Relaxed crystal structures

Au2Al2Sn (P63/mmc), relaxed in r2SCAN:
{"group": "P6_3/mmc", "cell": {"a": 4.252, "c": 12.71}, "sites": [["Au", "4f", "1/3", "2/3", 0.1335], ["Al", "4f", "1/3", "2/3", 0.5664], ["Sn", "2b", 0, 0, 0.25]]}

Cs5AuSn4 (I-4), relaxed in r2SCAN:
{"group": "I-4", "cell": {"a": 11.327, "c": 7.707}, "sites": [["Au", "2a", 0, 0, 0], ["Cs", "2b", 0, 0, 0.5], ["Cs", "8g", 0.1281, 0.7368, 0.1296], ["Sn", "8g", 0.0492, 0.6232, 0.6191]]}

Cs3AuSn2 (R3), relaxed in r2SCAN:
{"group": "R3", "cell": {"a": 10.6, "c": 18.299}, "sites": [["Cs", "9b", 0.4072, 0.0897, 0.058], ["Cs", "9b", 0.489, -0.0401, 0.8736], ["Au", "3a", 0, 0, 0.353], ["Au", "3a", 0, 0, 0.5979], ["Sn", "3a", 0, 0, 0.0531], ["Sn", "9b", 0.8198, -0.0531, 0.9226]]}

Cs2AuSn (P-4m2), relaxed in r2SCAN:
{"group": "P-4m2", "cell": {"a": 9.743, "c": 7.612}, "sites": [["Cs", "4j", 0.2691, 0, 0.1321], ["Cs", "4k", 0.2004, 0.5, 0.3821], ["Au", "4j", 0.1625, 0, 0.6211], ["Sn", "4k", 0.3458, 0.5, 0.8692]]}

CsAu (P42/nmc), relaxed in r2SCAN:
{"group": "P4_2/nmc", "origin": 2, "cell": {"a": 9.499, "c": 7.172}, "sites": [["Cs", "8g", 0.25, 0.0329, 0.1187], ["Au", "8g", 0.25, 0.5813, 0.6246]]}

Rb2AuSn (P-4m2), relaxed in r2SCAN:
{"group": "P-4m2", "cell": {"a": 9.358, "c": 7.386}, "sites": [["Rb", "4j", 0.2671, 0, 0.1304], ["Rb", "4k", 0.2013, 0.5, 0.3792], ["Au", "4j", 0.1672, 0, 0.6247], ["Sn", "4k", 0.3393, 0.5, 0.8654]]}

Cs2Au2Sn (I-42d), relaxed in r2SCAN:
{"group": "I-42d", "cell": {"a": 10.191, "c": 7.258}, "sites": [["Sn", "4a", 0, 0, 0], ["Au", "8d", -0.0278, 0.25, 0.125], ["Cs", "8d", 0.6215, 0.25, 0.125]]}

Rb2AuSn (Cmcm), relaxed in r2SCAN:
{"group": "Cmcm", "cell": {"a": 13.489, "b": 13.317, "c": 7.417}, "sites": [["Rb", "8g", 0.3326, 0.9415, 0.25], ["Rb", "8g", 0.13, 0.7753, 0.25], ["Au", "8e", 0.1097, 0, 0], ["Sn", "8g", 0.1108, 0.1475, 0.25]]}

Rb2AuSn (Cmcm), relaxed in r2SCAN:
{"group": "Cmcm", "cell": {"a": 11.267, "b": 7.818, "c": 7.248}, "sites": [["Rb", "8g", 0.165, 0.6882, 0.25], ["Au", "4a", 0, 0, 0], ["Sn", "4c", 0, 0.2513, 0.25]]}

Cs3AuSn4 (P-4m2), relaxed in r2SCAN:
{"group": "P-4m2", "cell": {"a": 7.334, "c": 6.665}, "sites": [["Cs", "2g", 0, 0.5, 0.3537], ["Cs", "1b", 0.5, 0.5, 0], ["Au", "1d", 0, 0, 0.5], ["Sn", "4j", 0.2114, 0, 0.1487]]}

Cs3AuSn4 (Imm2), relaxed in r2SCAN:
{"group": "Imm2", "cell": {"a": 7.395, "b": 14.547, "c": 6.642}, "sites": [["Cs", "2b", 0, 0.5, 0.109], ["Cs", "4d", 0, 0.2487, 0.3444], ["Au", "2a", 0, 0, 0.4718], ["Sn", "4c", 0.2122, 0, 0.1203], ["Sn", "4d", 0, 0.1057, 0.8274]]}
